Relaxed surfaces of Sr2SnO4 (Pbam)

Miller indices refer to the conventional cell with roughly a = 6.1 Å, b = 10.0 Å, c = 3.4 Å. A slab's termination, or an adsorbate's site, needn't be the most stable one. Unless it was free, the lattice is the bulk crystal's, which may come from another functional.

A (111) slab (32 O, 8 Sn and 16 Sr atoms), relaxed in r2SCAN:
56
Lattice="6.9595 0 0 1.6333 10.5221 0 0 0 25.7998" pbc="T T F"
O 1.188 2.571 7.781
Sr 2.25 7.774 7.938
Sr 5.775 2.089 8.201
O 6.862 7.371 8.376
O 8.208 9.837 8.433
O 3.96 0.485 8.695
O 4.017 3.586 8.742
Sn 6.308 9.204 8.948
Sn 2.023 3.867 8.982
Sr 5.084 5.755 9.009
Sr 1.577 0.529 9.184
O 2.51 5.822 9.299
O 4.28 8.448 9.291
O 7.018 4.373 9.775
O 6.525 1.576 10.52
O 2.156 2.924 10.821
Sr 7.652 6.681 10.829
O 6.491 9.034 10.979
Sr 4.128 1.497 11.066
O 5.198 6.511 11.359
Sn 7.147 3.219 11.545
Sn 4.495 8.411 11.501
O 3.874 10.333 11.539
Sr 3.334 4.994 11.889
O 2.585 7.709 12.142
Sr 8.405 10.176 12.081
O 5.237 3.478 12.454
O 0.908 4.882 12.501
O 4.845 0.68 13.299
O 0.516 2.084 13.346
Sr 5.94 5.907 13.718
O 4.801 8.375 13.658
Sr 2.418 0.567 13.911
Sn 5.565 2.342 14.254
O 3.511 5.751 14.26
Sn 2.891 7.673 14.299
O 2.188 9.573 14.441
Sr 1.625 4.065 14.734
O 7.855 7.05 14.821
O 3.596 2.638 14.979
Sr 6.693 9.402 14.971
O 6.187 3.986 15.279
O 5.694 1.189 16.025
O 3.105 7.635 16.508
O 4.876 10.262 16.501
Sr 4.176 5.032 16.616
Sn 3.729 1.694 16.817
Sr 2.302 10.328 16.791
Sn 1.077 6.879 16.852
O 1.735 1.975 17.058
O 1.792 5.076 17.105
O 6.137 6.247 17.367
O 7.483 8.713 17.423
Sr 6.937 3.472 17.599
Sr 5.136 8.31 17.862
O 4.565 2.991 18.019

A (101) slab (32 O, 8 Sn and 16 Sr atoms), relaxed in r2SCAN:
56
Lattice="6.9595 0 0 0 10.1003 0 0 0 27.4142" pbc="T T F"
O 1.192 3.403 8.134
Sr 4.945 6.624 8.4
Sr 5.793 2.973 8.654
O 2.546 6.925 8.741
O 4.014 4.572 8.843
Sn 1.998 4.995 8.924
O 0.021 5.745 9.464
O 6.58 0.427 9.598
O 3.963 1.65 9.578
Sr 0.787 8.295 9.802
Sr 1.586 1.784 10.026
Sn 4.717 0.011 10.335
O 5.206 8.161 10.252
O 2.704 9.507 10.94
O 6.518 3.26 11.01
O 2.121 4.638 10.953
Sr 3.327 6.929 11.371
Sr 4.113 3.337 11.538
Sn 0.168 5.133 11.536
O 0.896 7.012 11.931
O 4.9 0.436 12.325
O 5.225 5.635 12.353
O 2.255 1.849 12.477
Sr 5.999 8.27 12.884
Sn 2.872 10.093 13.006
Sr 6.783 1.866 13.06
O 3.568 8.243 13.462
O 0.498 4.578 13.6
O 0.957 9.628 13.814
O 4.848 3.192 13.952
Sn 5.543 5.043 14.408
Sr 1.632 6.916 14.355
Sr 2.416 3.219 14.53
O 6.16 6.899 14.937
O 3.19 0.585 15.062
O 3.515 5.486 15.089
O 0.56 1.962 15.483
Sn 1.288 0.083 15.878
Sr 4.302 8.387 15.876
Sr 5.088 1.878 16.043
O 1.898 8.311 16.404
O 5.712 4.456 16.474
O 6.294 9.688 16.461
Sn 3.699 5.061 17.079
O 3.21 3.111 17.162
Sr 6.829 6.834 17.389
Sr 0.669 3.245 17.612
O 1.835 5.477 17.816
O 4.452 6.7 17.836
O 1.435 0.695 17.95
Sn 6.418 10.045 18.49
O 4.402 9.622 18.571
O 5.869 1.875 18.673
Sr 2.622 8.023 18.76
Sr 3.47 1.574 19.015
O 0.264 8.453 19.28

A (011) slab (32 O, 8 Sn and 16 Sr atoms), relaxed in r2SCAN:
56
Lattice="6.0883 0 0 0 10.6482 0 0 0 27.7737" pbc="T T F"
O 2.336 2.652 7.619
Sr 2.519 8.06 7.725
O 3.587 5.947 8.558
O 4.398 9.069 8.589
O 1.346 10.134 8.627
Sn 3.002 4.109 8.688
Sr 3.453 0.633 8.795
Sr 0.514 1.925 9.216
O 0.872 7.365 9.266
O 4.46 3.22 9.75
Sn 6.049 9.112 9.806
O 1.678 4.149 10.212
Sr 5.654 5.617 10.267
O 5.322 0.281 10.474
O 2.304 1.476 10.866
Sr 2.629 6.903 10.902
O 4.828 8.02 11.348
Sn 3.069 3.156 11.665
O 1.315 9.029 11.669
O 3.865 4.969 12.01
Sr 3.505 10.238 12.023
O 0.834 6.215 12.446
Sr 0.455 0.915 12.511
O 4.383 2.188 12.98
Sn 0.042 8.006 13.008
O 1.783 3.144 13.316
Sr 5.699 4.408 13.628
O 5.329 9.746 13.684
O 2.285 0.355 14.089
Sr 2.654 5.693 14.145
O 4.827 6.957 14.458
Sn 3.086 2.094 14.766
O 1.339 7.913 14.794
O 3.878 3.886 15.327
Sr 3.499 9.186 15.262
O 0.82 5.132 15.764
Sr 0.461 10.511 15.751
O 4.36 1.072 16.104
Sn 0.025 6.944 16.109
O 1.784 2.081 16.426
Sr 5.673 3.198 16.872
O 5.348 8.624 16.908
O 2.278 9.82 17.3
Sr 2.61 4.484 17.507
O 4.723 5.952 17.562
Sn 3.004 0.989 17.967
O 1.416 6.881 18.024
O 3.916 2.736 18.508
Sr 3.558 8.175 18.558
Sr 0.408 9.468 18.979
Sn 6.046 5.992 19.086
O 4.39 10.615 19.147
O 1.354 1.032 19.184
O 0.543 4.154 19.216
Sr 5.563 2.041 20.048
O 5.38 7.449 20.155

A (001) slab (32 O, 8 Sn and 16 Sr atoms), relaxed in r2SCAN:
56
Lattice="6.0883 0 0 0 10.1003 0 0 0 28.8861" pbc="T T F"
O 2.425 3.301 7.633
O 3.664 6.799 7.633
Sn 3.044 5.05 8.147
Sr 3.504 1.689 9.285
Sr 0.541 3.122 9.305
Sr 5.547 6.978 9.305
Sr 2.585 8.411 9.285
O 4.463 4.541 9.505
O 1.625 5.56 9.505
O 1.455 0.578 9.632
O 4.634 9.522 9.632
Sn 0 0 11.002
O 5.295 1.9 10.993
O 2.283 3.207 11.009
O 3.805 6.893 11.009
O 0.794 8.2 10.993
Sn 3.044 5.05 11.25
Sr 3.468 1.789 12.713
Sr 0.417 3.205 12.745
Sr 5.672 6.895 12.745
Sr 2.62 8.311 12.713
O 1.286 0.505 12.764
O 4.349 4.55 12.809
O 1.739 5.55 12.809
O 4.802 9.595 12.764
Sn 0 0 14.373
O 5.293 1.871 14.447
O 2.249 3.179 14.439
O 3.84 6.921 14.439
O 0.795 8.229 14.447
Sn 3.044 5.05 14.513
O 1.305 0.5 16.077
Sr 3.461 1.845 16.141
O 4.331 4.545 16.122
O 1.758 5.556 16.122
Sr 2.627 8.255 16.141
O 4.783 9.6 16.077
Sr 0.424 3.261 16.173
Sr 5.665 6.839 16.173
Sn 0 0 17.636
O 5.327 1.843 17.877
O 2.251 3.15 17.893
Sn 3.044 5.05 17.884
O 3.838 6.95 17.893
O 0.761 8.258 17.877
O 4.499 4.472 19.254
O 1.589 5.628 19.254
O 1.419 0.51 19.381
O 4.669 9.591 19.381
Sr 3.585 1.928 19.582
Sr 0.459 3.361 19.601
Sr 5.629 6.739 19.601
Sr 2.503 8.172 19.582
Sn 0 0 20.739
O 5.469 1.749 21.253
O 0.62 8.351 21.253
